Relaxed structures from a DFT study of these cases:
- a 2-atom Mo cluster on bare RuO2(110)
- a single Mo adatom on bare RuO2(110)
- a 3-atom Mo cluster on bare RuO2(110)
- a 4-atom Mo cluster on bare RuO2(110)
- a 5-atom Mo cluster on bare RuO2(110)
- a 6-atom Mo cluster on bare RuO2(110)

They can include metastable forms and reference structures, such as a clean host or a free molecule. Learned potentials proposed many of the starting structures, and made any amorphous part.

A slab (MoO72Ru36, net moment 1.9 μB), relaxed in PBEsol with the first 36 atoms held:
109
Lattice="11.253 0 0 -4.1649 10.4539 0 0 0 27.3" pbc="T T F"
O 0 0 2
O 8.684 1.742 2
O 6.114 3.484 2
O 3.544 5.227 2
O 0.975 6.969 2
O -1.595 8.711 2
O 2.367 0.725 3.229
Ru 4.342 0.871 3.229
Ru 9.968 0.871 3.229
O 6.316 1.017 3.229
O -0.202 2.467 3.229
Ru 1.772 2.613 3.229
Ru 7.399 2.613 3.229
O 3.747 2.759 3.229
O 8.481 4.21 3.229
Ru -0.797 4.356 3.229
Ru 4.829 4.356 3.229
O 1.177 4.502 3.229
O 5.912 5.952 3.229
Ru 2.259 6.098 3.229
Ru 7.886 6.098 3.229
O -1.393 6.244 3.229
O 3.342 7.694 3.229
Ru -0.31 7.84 3.229
Ru 5.316 7.84 3.229
O 7.291 7.986 3.229
O 0.772 9.437 3.229
Ru -2.88 9.582 3.229
Ru 2.747 9.582 3.229
O 4.721 9.728 3.229
O 0 0 4.457
O 8.684 1.742 4.457
O 6.114 3.484 4.457
O 3.544 5.227 4.457
O 0.975 6.969 4.457
O -1.595 8.711 4.457
O 4.329 0.852 5.107
O 1.758 2.599 5.104
O -0.814 4.338 5.105
O 7.881 6.091 5.11
O 5.306 7.818 5.105
O 2.739 9.564 5.105
O 6.704 1.588 6.35
Ru 3.045 1.727 6.308
Ru 0.471 3.472 6.31
O 1.559 5.074 6.349
Ru 9.166 5.216 6.316
Ru 6.593 6.961 6.316
O 7.682 8.561 6.349
Ru 4.026 8.691 6.31
Ru 1.453 10.437 6.308
O 1.955 0.124 6.381
Ru 8.67 1.722 6.403
O -0.617 1.86 6.393
O 4.134 3.33 6.351
Ru 6.101 3.465 6.396
O 8.07 3.612 6.403
Ru 3.531 5.206 6.403
O 5.509 5.349 6.401
O -1.003 6.819 6.35
Ru 0.96 6.951 6.394
O 2.932 7.084 6.394
Ru -1.604 8.698 6.4
O 0.366 8.831 6.381
O 5.112 10.296 6.351
Ru 7.077 10.433 6.394
O 4.334 0.86 7.521
O 1.758 2.604 7.515
O -0.806 4.344 7.54
O 7.934 6.169 7.536
O 5.309 7.828 7.54
O 2.743 9.566 7.515
O 8.619 1.633 8.321
O 6.049 3.388 8.325
O 3.467 5.126 8.321
O 0.926 6.875 8.333
O -1.62 8.674 8.315
O 7.019 10.374 8.333
Ru 4.3 0.808 9.396
Ru 1.697 2.549 9.377
Ru -0.876 4.223 9.413
Ru 7.655 5.757 9.381
Ru 5.222 7.718 9.413
Ru 2.715 9.489 9.376
O 2.347 0.722 9.455
O -0.256 2.399 9.487
O 8.427 4.044 9.526
O 5.778 5.84 9.526
O 3.298 7.618 9.486
O 0.777 9.416 9.455
Ru 9.904 0.779 9.62
O 6.245 0.884 9.553
Ru 7.308 2.466 9.608
O 3.65 2.643 9.552
Ru 4.726 4.217 9.608
O 1.081 4.393 9.607
Ru 2.198 6.004 9.62
Ru -0.27 7.846 9.606
Ru -2.89 9.622 9.606
O 4.656 9.599 9.607
O -1.347 6.104 9.877
O 7.144 7.976 9.877
O -0.011 0.037 10.729
O 8.619 1.629 10.71
O 6.03 3.36 10.707
O 3.463 5.125 10.71
O 1.014 6.973 10.729
Mo -2.473 7.416 10.701
O -1.411 8.982 10.978

A slab (MoO72Ru36, net moment 1.9 μB), relaxed in PBEsol with the first 36 atoms held:
109
Lattice="11.253 0 0 -4.1649 10.4539 0 0 0 27.3" pbc="T T F"
O 0 0 2
O 8.684 1.742 2
O 6.114 3.484 2
O 3.544 5.227 2
O 0.975 6.969 2
O -1.595 8.711 2
O 2.367 0.725 3.229
Ru 4.342 0.871 3.229
Ru 9.968 0.871 3.229
O 6.316 1.017 3.229
O -0.202 2.467 3.229
Ru 1.772 2.613 3.229
Ru 7.399 2.613 3.229
O 3.747 2.759 3.229
O 8.481 4.21 3.229
Ru -0.797 4.356 3.229
Ru 4.829 4.356 3.229
O 1.177 4.502 3.229
O 5.912 5.952 3.229
Ru 2.259 6.098 3.229
Ru 7.886 6.098 3.229
O -1.393 6.244 3.229
O 3.342 7.694 3.229
Ru -0.31 7.84 3.229
Ru 5.316 7.84 3.229
O 7.291 7.986 3.229
O 0.772 9.437 3.229
Ru -2.88 9.582 3.229
Ru 2.747 9.582 3.229
O 4.721 9.728 3.229
O 0 0 4.457
O 8.684 1.742 4.457
O 6.114 3.484 4.457
O 3.544 5.227 4.457
O 0.975 6.969 4.457
O -1.595 8.711 4.457
O 4.341 0.872 5.109
O 1.775 2.61 5.111
O -0.794 4.354 5.109
O 7.884 6.092 5.108
O 5.322 7.848 5.114
O 2.746 9.582 5.108
Ru 3.063 1.743 6.318
Ru 0.489 3.482 6.32
Ru -2.08 5.228 6.314
Ru 6.6 6.967 6.323
Ru 4.035 8.716 6.323
Ru 1.454 10.446 6.316
O 1.982 0.135 6.352
O 6.705 1.602 6.352
Ru 8.672 1.744 6.366
O -0.598 1.875 6.389
O 4.147 3.347 6.38
Ru 6.123 3.481 6.398
O 8.084 3.623 6.35
O 1.579 5.088 6.373
Ru 3.547 5.227 6.398
O 5.514 5.367 6.375
O -0.992 6.832 6.387
Ru 0.981 6.965 6.398
O 2.949 7.105 6.372
O 7.697 8.559 6.361
Ru -1.593 8.71 6.403
O 0.374 8.842 6.375
O 5.126 10.316 6.373
Ru -4.149 10.437 6.375
O 4.338 0.866 7.546
O 1.774 2.605 7.537
O -0.798 4.348 7.531
O 7.872 6.066 7.536
O 5.309 7.843 7.538
O 2.735 9.582 7.528
O 8.533 1.809 8.319
O 6.11 3.5 8.321
O 3.551 5.236 8.32
O 0.996 6.974 8.32
O -1.579 8.734 8.341
O -4.056 10.37 8.332
Ru 10.028 1.004 9.17
O 4.716 9.747 9.297
Ru 4.314 0.858 9.421
Ru 1.795 2.619 9.409
Ru -0.783 4.376 9.402
Ru 7.919 6.06 9.401
Ru 2.703 9.567 9.393
O -0.161 2.522 9.483
O 1.174 4.478 9.528
O -1.388 6.221 9.517
Ru 5.343 7.787 9.476
O 7.328 7.891 9.532
O 2.352 0.739 9.646
O 6.269 0.978 9.579
Ru 7.329 2.622 9.616
O 3.732 2.729 9.556
O 8.505 4.191 9.644
Ru 4.799 4.357 9.624
Ru 2.267 6.105 9.621
O 3.352 7.725 9.581
Ru -0.298 7.83 9.6
O 0.763 9.453 9.557
O 5.934 5.973 9.657
Ru -2.856 9.521 9.691
O 6.071 3.46 10.707
O 3.533 5.215 10.721
O 0.965 6.944 10.698
O -1.572 8.637 10.72
Mo 5.601 9.824 11.051
O -3.898 9.89 11.418
O 4.473 10.076 12.298

A slab (MoO72Ru36, net moment 10.4 μB), relaxed in r2SCAN+rVV10 with the first 36 atoms held:
109
Lattice="11.253 0 0 -4.1649 10.4539 0 0 0 27.3" pbc="T T F"
O 0 0 2
O 8.684 1.742 2
O 6.114 3.484 2
O 3.544 5.227 2
O 0.975 6.969 2
O -1.595 8.711 2
O 2.367 0.725 3.229
Ru 4.342 0.871 3.229
Ru 9.968 0.871 3.229
O 6.316 1.017 3.229
O -0.202 2.467 3.229
Ru 1.772 2.613 3.229
Ru 7.399 2.613 3.229
O 3.747 2.759 3.229
O 8.481 4.21 3.229
Ru -0.797 4.356 3.229
Ru 4.829 4.356 3.229
O 1.177 4.502 3.229
O 5.912 5.952 3.229
Ru 2.259 6.098 3.229
Ru 7.886 6.098 3.229
O -1.393 6.244 3.229
O 3.342 7.694 3.229
Ru -0.31 7.84 3.229
Ru 5.316 7.84 3.229
O 7.291 7.986 3.229
O 0.772 9.437 3.229
Ru -2.88 9.582 3.229
Ru 2.747 9.582 3.229
O 4.721 9.728 3.229
O 0 0 4.457
O 8.684 1.742 4.457
O 6.114 3.484 4.457
O 3.544 5.227 4.457
O 0.975 6.969 4.457
O -1.595 8.711 4.457
O 4.327 0.849 5.105
O 1.756 2.596 5.102
O -0.821 4.341 5.102
O 7.88 6.089 5.111
O 5.311 7.813 5.102
O 2.736 9.561 5.102
Ru 3.045 1.724 6.328
Ru 0.468 3.471 6.325
O 1.554 5.061 6.35
Ru 9.162 5.221 6.342
Ru 6.599 6.959 6.342
Ru 4.027 8.689 6.325
O 5.102 10.285 6.35
Ru 1.45 10.435 6.328
O 1.959 0.131 6.401
O 6.694 1.577 6.354
Ru 8.667 1.72 6.414
O -0.612 1.872 6.399
O 4.127 3.317 6.354
Ru 6.099 3.462 6.411
O 8.074 3.621 6.419
Ru 3.529 5.203 6.414
O 5.516 5.356 6.418
O -1.006 6.809 6.365
Ru 0.963 6.947 6.41
O 2.941 7.093 6.399
O 7.673 8.555 6.365
Ru -1.606 8.695 6.423
O 0.372 8.837 6.401
Ru 7.072 10.435 6.409
O 1.758 2.611 7.55
O 2.75 9.568 7.55
O 4.334 0.86 7.569
O -0.807 4.346 7.582
O 7.946 6.186 7.591
O 5.311 7.827 7.582
O 8.614 1.625 8.333
O 6.046 3.384 8.339
O 3.461 5.119 8.333
O -1.621 8.673 8.347
O 0.938 6.858 8.352
O 6.999 10.378 8.352
Ru 4.301 0.81 9.439
Ru 1.703 2.558 9.399
Ru -0.867 4.231 9.442
Ru 7.669 5.777 9.435
Ru 5.227 7.729 9.442
Ru 2.721 9.497 9.399
O 2.33 0.729 9.49
O -0.257 2.405 9.544
O 3.305 7.62 9.544
O 0.79 9.403 9.49
O 6.25 0.89 9.625
Ru 7.32 2.474 9.642
O 3.653 2.65 9.625
O 8.428 4.052 9.56
Ru 4.729 4.231 9.642
O 5.785 5.844 9.56
Ru -0.256 7.846 9.617
Ru -2.895 9.636 9.617
Ru 9.903 0.79 9.69
O 1.09 4.401 9.69
Ru 2.208 6.007 9.69
O 4.66 9.611 9.69
O -1.358 6.134 9.857
O 7.176 7.978 9.857
Mo -2.438 7.467 10.728
O 11.215 0.06 10.807
O 8.634 1.652 10.8
O 6.044 3.381 10.751
O 3.479 5.147 10.8
O 1.045 6.956 10.807
O -1.373 9.038 10.985

A slab (MoO72Ru36, net moment 8 μB), relaxed in RPBE with the first 36 atoms held:
109
Lattice="11.253 0 0 -4.1649 10.4539 0 0 0 27.3" pbc="T T F"
O 0 0 2
O 8.684 1.742 2
O 6.114 3.484 2
O 3.544 5.227 2
O 0.975 6.969 2
O -1.595 8.711 2
O 2.367 0.725 3.229
Ru 4.342 0.871 3.229
Ru 9.968 0.871 3.229
O 6.316 1.017 3.229
O -0.202 2.467 3.229
Ru 1.772 2.613 3.229
Ru 7.399 2.613 3.229
O 3.747 2.759 3.229
O 8.481 4.21 3.229
Ru -0.797 4.356 3.229
Ru 4.829 4.356 3.229
O 1.177 4.502 3.229
O 5.912 5.952 3.229
Ru 2.259 6.098 3.229
Ru 7.886 6.098 3.229
O -1.393 6.244 3.229
O 3.342 7.694 3.229
Ru -0.31 7.84 3.229
Ru 5.316 7.84 3.229
O 7.291 7.986 3.229
O 0.772 9.437 3.229
Ru -2.88 9.582 3.229
Ru 2.747 9.582 3.229
O 4.721 9.728 3.229
O 0 0 4.457
O 8.684 1.742 4.457
O 6.114 3.484 4.457
O 3.544 5.227 4.457
O 0.975 6.969 4.457
O -1.595 8.711 4.457
O 4.327 0.849 5.144
O 1.754 2.595 5.142
O -0.818 4.337 5.144
O 5.306 7.814 5.144
O 2.736 9.559 5.142
O 7.877 6.085 5.151
O 6.702 1.584 6.408
Ru 3.045 1.728 6.383
O 4.131 3.327 6.409
Ru 0.47 3.475 6.389
O 1.557 5.071 6.407
Ru 9.162 5.217 6.4
O -1.007 6.815 6.409
Ru 6.595 6.958 6.4
O 7.678 8.556 6.409
Ru 4.029 8.691 6.388
O 5.109 10.291 6.407
Ru 1.453 10.437 6.383
O 1.958 0.123 6.469
Ru 8.671 1.72 6.476
O -0.612 1.863 6.471
Ru 6.1 3.463 6.469
O 8.071 3.615 6.479
Ru 3.529 5.206 6.477
O 5.511 5.35 6.479
Ru 0.957 6.949 6.466
O 2.932 7.089 6.472
Ru -1.608 8.693 6.489
O 0.364 8.833 6.469
Ru 7.076 10.43 6.465
O 4.343 0.872 7.639
O 1.764 2.617 7.635
O 2.753 9.576 7.635
O -0.798 4.36 7.673
O 7.942 6.181 7.667
O 5.321 7.841 7.673
O 8.611 1.623 8.435
O 6.041 3.376 8.443
O 3.461 5.115 8.435
O 0.89 6.837 8.459
O -1.659 8.617 8.456
O 6.997 10.326 8.459
Ru 4.29 0.795 9.543
Ru 1.692 2.542 9.521
Ru 2.71 9.481 9.521
O 2.331 0.702 9.552
O -0.263 2.399 9.619
Ru -0.875 4.23 9.575
Ru 7.685 5.801 9.576
O 3.301 7.612 9.619
Ru 5.229 7.722 9.574
O 0.765 9.394 9.552
O 8.429 4.062 9.675
O 5.794 5.849 9.675
Ru 9.905 0.781 9.825
O 6.244 0.879 9.754
Ru 7.318 2.469 9.769
O 3.646 2.641 9.753
Ru 4.726 4.227 9.769
O 1.087 4.388 9.84
Ru 2.2 6.006 9.825
Ru -0.275 7.822 9.778
Ru -2.91 9.608 9.778
O 4.649 9.602 9.84
O -1.332 6.081 10.245
O 7.117 7.981 10.244
O 8.643 1.664 10.941
O 6.044 3.381 10.876
O 3.487 5.16 10.941
O 0.004 0.1 10.967
O 1.066 7.01 10.967
Mo -2.459 7.438 11.023
O -1.391 9.012 11.2

A slab (Mo2O72Ru36, net moment 6.3 μB), relaxed in PBEsol with the first 36 atoms held:
110
Lattice="11.253 0 0 -4.1649 10.4539 0 0 0 27.3" pbc="T T F"
O 0 0 2
O 8.684 1.742 2
O 6.114 3.484 2
O 3.544 5.227 2
O 0.975 6.969 2
O -1.595 8.711 2
O 2.367 0.725 3.229
Ru 4.342 0.871 3.229
Ru 9.968 0.871 3.229
O 6.316 1.017 3.229
O -0.202 2.467 3.229
Ru 1.772 2.613 3.229
Ru 7.399 2.613 3.229
O 3.747 2.759 3.229
O 8.481 4.21 3.229
Ru -0.797 4.356 3.229
Ru 4.829 4.356 3.229
O 1.177 4.502 3.229
O 5.912 5.952 3.229
Ru 2.259 6.098 3.229
Ru 7.886 6.098 3.229
O -1.393 6.244 3.229
O 3.342 7.694 3.229
Ru -0.31 7.84 3.229
Ru 5.316 7.84 3.229
O 7.291 7.986 3.229
O 0.772 9.437 3.229
Ru -2.88 9.582 3.229
Ru 2.747 9.582 3.229
O 4.721 9.728 3.229
O 0 0 4.457
O 8.684 1.742 4.457
O 6.114 3.484 4.457
O 3.544 5.227 4.457
O 0.975 6.969 4.457
O -1.595 8.711 4.457
O 4.341 0.868 5.113
O 1.773 2.611 5.11
O -0.796 4.355 5.108
O 7.885 6.099 5.108
O 5.314 7.84 5.11
O 2.744 9.581 5.113
Ru 5.627 0 6.325
Ru 3.059 1.741 6.322
Ru 0.489 3.484 6.314
Ru -2.081 5.229 6.314
Ru 6.6 6.97 6.314
Ru 4.029 8.713 6.323
Ru 0.001 0.001 6.398
O 1.968 0.137 6.375
O 6.715 1.605 6.373
Ru 8.683 1.745 6.396
O -0.6 1.879 6.377
O 4.149 3.348 6.379
Ru 6.117 3.485 6.396
O 8.084 3.624 6.368
O 1.578 5.088 6.366
Ru 3.545 5.228 6.398
O 5.513 5.365 6.376
O -0.992 6.834 6.371
Ru 0.977 6.969 6.386
O 2.943 7.106 6.375
O 7.687 8.576 6.366
Ru -1.595 8.713 6.386
O 0.374 8.849 6.377
O 5.119 10.319 6.379
O 4.338 0.867 7.547
O 1.775 2.619 7.532
O -0.795 4.363 7.53
O 7.892 6.103 7.53
O 5.321 7.845 7.532
O 2.744 9.578 7.547
O -0.005 0.01 8.338
O 8.681 1.749 8.32
O 6.122 3.485 8.319
O 3.555 5.226 8.338
O 0.995 6.947 8.314
O -1.623 8.722 8.314
Ru 4.348 0.896 9.417
Ru 1.775 2.636 9.397
Ru -0.794 4.355 9.398
Ru 7.884 6.101 9.398
Ru 5.337 7.851 9.397
Ru 2.767 9.598 9.417
O 2.383 0.776 9.544
O 3.736 2.748 9.541
O 8.502 4.24 9.545
O -1.415 6.211 9.513
O 3.383 7.728 9.544
Ru -0.34 7.796 9.478
O 4.715 9.714 9.541
Ru 9.957 0.891 9.613
O 6.303 0.998 9.578
O -0.183 2.501 9.556
Ru 7.403 2.621 9.625
Ru 4.853 4.352 9.613
O 1.165 4.508 9.577
O 5.936 5.982 9.556
Ru 2.304 6.102 9.597
O 7.301 7.978 9.577
Ru -2.892 9.626 9.597
O 0.787 9.459 9.659
O -0.001 0.034 10.683
O 8.685 1.756 10.725
O 6.126 3.491 10.726
O 3.577 5.238 10.682
O 1.085 7.099 10.861
O -1.515 8.862 10.861
Mo 0.131 8.492 11.82
Mo 0.117 8.475 13.899

A slab (Mo2O72Ru36, net moment 2.6 μB), relaxed in PBEsol with the first 36 atoms held:
110
Lattice="11.253 0 0 -4.1649 10.4539 0 0 0 27.3" pbc="T T F"
O 0 0 2
O 8.684 1.742 2
O 6.114 3.484 2
O 3.544 5.227 2
O 0.975 6.969 2
O -1.595 8.711 2
O 2.367 0.725 3.229
Ru 4.342 0.871 3.229
Ru 9.968 0.871 3.229
O 6.316 1.017 3.229
O -0.202 2.467 3.229
Ru 1.772 2.613 3.229
Ru 7.399 2.613 3.229
O 3.747 2.759 3.229
O 8.481 4.21 3.229
Ru -0.797 4.356 3.229
Ru 4.829 4.356 3.229
O 1.177 4.502 3.229
O 5.912 5.952 3.229
Ru 2.259 6.098 3.229
Ru 7.886 6.098 3.229
O -1.393 6.244 3.229
O 3.342 7.694 3.229
Ru -0.31 7.84 3.229
Ru 5.316 7.84 3.229
O 7.291 7.986 3.229
O 0.772 9.437 3.229
Ru -2.88 9.582 3.229
Ru 2.747 9.582 3.229
O 4.721 9.728 3.229
O 0 0 4.457
O 8.684 1.742 4.457
O 6.114 3.484 4.457
O 3.544 5.227 4.457
O 0.975 6.969 4.457
O -1.595 8.711 4.457
O 4.329 0.853 5.116
O 1.767 2.595 5.114
O -0.804 4.334 5.11
O 7.882 6.072 5.108
O 5.296 7.819 5.112
O 2.73 9.573 5.111
O 6.708 1.581 6.344
Ru 3.049 1.724 6.329
Ru 0.479 3.465 6.325
O 1.563 5.075 6.346
Ru 3.534 5.222 6.338
Ru 9.165 5.209 6.323
O -1.002 6.807 6.349
Ru 6.592 6.942 6.312
O 7.681 8.549 6.347
Ru 4.014 8.71 6.321
Ru 1.455 10.436 6.328
O 1.964 0.115 6.39
Ru 8.671 1.721 6.409
O -0.613 1.86 6.406
O 4.139 3.331 6.361
Ru 6.112 3.455 6.391
O 8.08 3.604 6.403
O 5.511 5.338 6.376
Ru 0.965 6.947 6.397
O 2.93 7.103 6.366
Ru -1.599 8.681 6.401
O 0.367 8.829 6.398
O 5.114 10.302 6.357
Ru 7.085 10.429 6.386
O -0.78 4.361 7.549
O 7.906 6.129 7.531
O 5.329 7.863 7.498
O 4.347 0.858 7.553
O 1.774 2.61 7.552
O 2.737 9.623 7.574
O 3.463 5.223 8.267
O 0.861 6.928 8.341
O -1.651 8.636 8.309
O 7.071 10.37 8.3
O 8.628 1.647 8.356
O 6.133 3.321 8.351
O 5.923 5.878 9.158
Ru 4.656 4.211 9.31
O 3.305 7.626 9.254
Ru 4.323 0.779 9.43
Ru 1.715 2.502 9.421
Ru -0.796 4.25 9.415
Ru 5.326 7.801 9.436
O 2.362 0.665 9.514
O -0.219 2.384 9.5
O 8.534 4.136 9.508
Ru 2.196 5.957 9.545
Ru 7.932 6.01 9.483
O 0.764 9.387 9.544
Ru 2.721 9.534 9.474
Ru 9.972 0.767 9.614
O 3.671 2.646 9.631
Ru -0.344 7.798 9.581
Ru -2.953 9.54 9.632
O 4.689 9.655 9.566
O 6.269 0.944 9.698
Ru 7.434 2.532 9.668
O 1.158 4.398 9.736
O -1.408 6.139 9.734
O 7.236 7.909 9.669
O -1.61 8.682 10.636
O 8.73 1.667 10.706
O 7.086 10.419 10.809
Mo 5.966 5.26 10.976
O 6.548 3.585 11.24
Mo 3.628 7.175 11.162
O 2.955 8.782 11.494
O 4.838 6.171 12.234

A slab (Mo2O72Ru36, net moment 8.3 μB), relaxed in PBEsol with the first 36 atoms held:
110
Lattice="11.253 0 0 -4.1649 10.4539 0 0 0 27.3" pbc="T T F"
O 0 0 2
O 8.684 1.742 2
O 6.114 3.484 2
O 3.544 5.227 2
O 0.975 6.969 2
O -1.595 8.711 2
O 2.367 0.725 3.229
Ru 4.342 0.871 3.229
Ru 9.968 0.871 3.229
O 6.316 1.017 3.229
O -0.202 2.467 3.229
Ru 1.772 2.613 3.229
Ru 7.399 2.613 3.229
O 3.747 2.759 3.229
O 8.481 4.21 3.229
Ru -0.797 4.356 3.229
Ru 4.829 4.356 3.229
O 1.177 4.502 3.229
O 5.912 5.952 3.229
Ru 2.259 6.098 3.229
Ru 7.886 6.098 3.229
O -1.393 6.244 3.229
O 3.342 7.694 3.229
Ru -0.31 7.84 3.229
Ru 5.316 7.84 3.229
O 7.291 7.986 3.229
O 0.772 9.437 3.229
Ru -2.88 9.582 3.229
Ru 2.747 9.582 3.229
O 4.721 9.728 3.229
O 0 0 4.457
O 8.684 1.742 4.457
O 6.114 3.484 4.457
O 3.544 5.227 4.457
O 0.975 6.969 4.457
O -1.595 8.711 4.457
O 4.34 0.864 5.112
O 1.772 2.61 5.109
O -0.796 4.356 5.108
O 7.886 6.099 5.108
O 5.313 7.839 5.109
O 2.742 9.578 5.112
Ru 3.059 1.74 6.321
Ru 0.488 3.483 6.313
Ru -2.081 5.228 6.314
Ru 6.599 6.969 6.313
Ru 4.03 8.713 6.321
Ru 1.461 10.452 6.324
Ru -0.001 0 6.4
O 1.967 0.136 6.376
O 6.714 1.603 6.374
Ru 8.682 1.744 6.398
O -0.601 1.878 6.377
O 4.149 3.347 6.378
Ru 6.116 3.483 6.398
O 8.083 3.623 6.371
O 1.578 5.087 6.366
Ru 3.545 5.226 6.4
O 5.512 5.363 6.378
O -0.994 6.832 6.371
Ru 0.976 6.968 6.389
O 2.943 7.104 6.376
O 7.687 8.576 6.366
Ru -1.596 8.712 6.389
O 0.373 8.848 6.379
O 5.118 10.319 6.377
O 4.339 0.868 7.544
O 1.774 2.618 7.529
O -0.795 4.362 7.528
O 7.891 6.103 7.529
O 5.32 7.843 7.53
O 2.745 9.578 7.544
O 11.243 0.006 8.339
O 8.677 1.744 8.32
O 6.118 3.479 8.32
O 3.554 5.22 8.339
O 0.993 6.941 8.316
O -1.628 8.719 8.316
Ru 4.346 0.893 9.416
Ru 1.773 2.635 9.396
Ru -0.796 4.354 9.397
Ru 7.884 6.098 9.397
Ru 5.336 7.849 9.396
Ru 2.766 9.594 9.416
O 2.38 0.777 9.539
O 3.734 2.745 9.542
O 8.501 4.238 9.55
O -1.416 6.209 9.507
O 3.385 7.725 9.539
Ru -0.339 7.798 9.481
O 4.713 9.711 9.542
Ru 9.957 0.888 9.612
O 6.301 0.995 9.586
O -0.185 2.5 9.556
Ru 7.402 2.618 9.63
Ru 4.849 4.351 9.612
O 1.164 4.504 9.578
O 5.936 5.98 9.556
Ru 2.301 6.103 9.594
O 7.298 7.975 9.577
O 0.785 9.456 9.626
Ru -2.89 9.623 9.594
O 0 0.032 10.678
O 8.683 1.754 10.725
O 6.125 3.488 10.725
O 3.574 5.238 10.678
O 1.096 7.111 10.859
O -1.508 8.876 10.859
Mo 0.14 8.505 11.806
Mo 0.121 8.479 13.883

A slab (Mo2O72Ru36, net moment 3.8 μB), relaxed in PBEsol with the first 36 atoms held:
110
Lattice="11.253 0 0 -4.1649 10.4539 0 0 0 27.3" pbc="T T F"
O 0 0 2
O 8.684 1.742 2
O 6.114 3.484 2
O 3.544 5.227 2
O 0.975 6.969 2
O -1.595 8.711 2
O 2.367 0.725 3.229
Ru 4.342 0.871 3.229
Ru 9.968 0.871 3.229
O 6.316 1.017 3.229
O -0.202 2.467 3.229
Ru 1.772 2.613 3.229
Ru 7.399 2.613 3.229
O 3.747 2.759 3.229
O 8.481 4.21 3.229
Ru -0.797 4.356 3.229
Ru 4.829 4.356 3.229
O 1.177 4.502 3.229
O 5.912 5.952 3.229
Ru 2.259 6.098 3.229
Ru 7.886 6.098 3.229
O -1.393 6.244 3.229
O 3.342 7.694 3.229
Ru -0.31 7.84 3.229
Ru 5.316 7.84 3.229
O 7.291 7.986 3.229
O 0.772 9.437 3.229
Ru -2.88 9.582 3.229
Ru 2.747 9.582 3.229
O 4.721 9.728 3.229
O 0 0 4.457
O 8.684 1.742 4.457
O 6.114 3.484 4.457
O 3.544 5.227 4.457
O 0.975 6.969 4.457
O -1.595 8.711 4.457
O 4.331 0.854 5.115
O 1.77 2.599 5.112
O -0.804 4.337 5.109
O 7.882 6.07 5.107
O 5.295 7.816 5.109
O 2.728 9.572 5.109
O 6.713 1.581 6.346
Ru 3.051 1.725 6.327
Ru 0.48 3.466 6.323
O 1.563 5.079 6.348
Ru 3.534 5.223 6.339
Ru 9.165 5.208 6.322
Ru 6.591 6.94 6.309
O 7.68 8.547 6.34
Ru 4.013 8.711 6.317
Ru 1.455 10.436 6.326
O 1.966 0.117 6.382
Ru 8.676 1.719 6.415
O -0.611 1.862 6.4
O 4.14 3.33 6.362
Ru 6.114 3.453 6.397
O 8.083 3.6 6.404
O 5.512 5.337 6.375
O -1.003 6.81 6.352
Ru 0.963 6.949 6.404
O 2.927 7.103 6.365
Ru -1.603 8.683 6.405
O 0.362 8.83 6.399
O 5.114 10.3 6.352
Ru 7.087 10.429 6.38
O 1.775 2.611 7.547
O -0.778 4.36 7.546
O 7.904 6.128 7.529
O 5.326 7.862 7.494
O 4.347 0.858 7.551
O 2.738 9.621 7.569
O 3.47 5.235 8.264
O 0.855 6.936 8.349
O -1.661 8.647 8.312
O 7.075 10.375 8.287
O 8.637 1.644 8.361
O 6.144 3.317 8.354
O 5.927 5.88 9.156
Ru 4.659 4.212 9.299
O 3.308 7.628 9.25
Ru 4.324 0.784 9.431
Ru 1.718 2.506 9.415
Ru -0.793 4.251 9.412
Ru 5.33 7.804 9.428
O 2.359 0.673 9.516
O -0.213 2.381 9.494
O 8.541 4.136 9.508
Ru 2.199 5.955 9.54
Ru 7.934 6.012 9.481
O 0.761 9.393 9.536
Ru 2.723 9.536 9.468
Ru 9.996 0.755 9.619
O 3.674 2.648 9.62
Ru -0.361 7.818 9.57
Ru -2.98 9.567 9.648
O 4.694 9.657 9.559
O 6.274 0.943 9.692
Ru 7.449 2.525 9.667
O 1.158 4.401 9.729
O -1.412 6.147 9.724
O 7.231 7.916 9.671
O -1.628 8.705 10.626
O 8.742 1.656 10.705
O 7.088 10.427 10.876
Mo 5.97 5.25 10.97
O 6.553 3.582 11.243
Mo 3.628 7.178 11.153
O 2.962 8.784 11.493
O 4.841 6.169 12.22
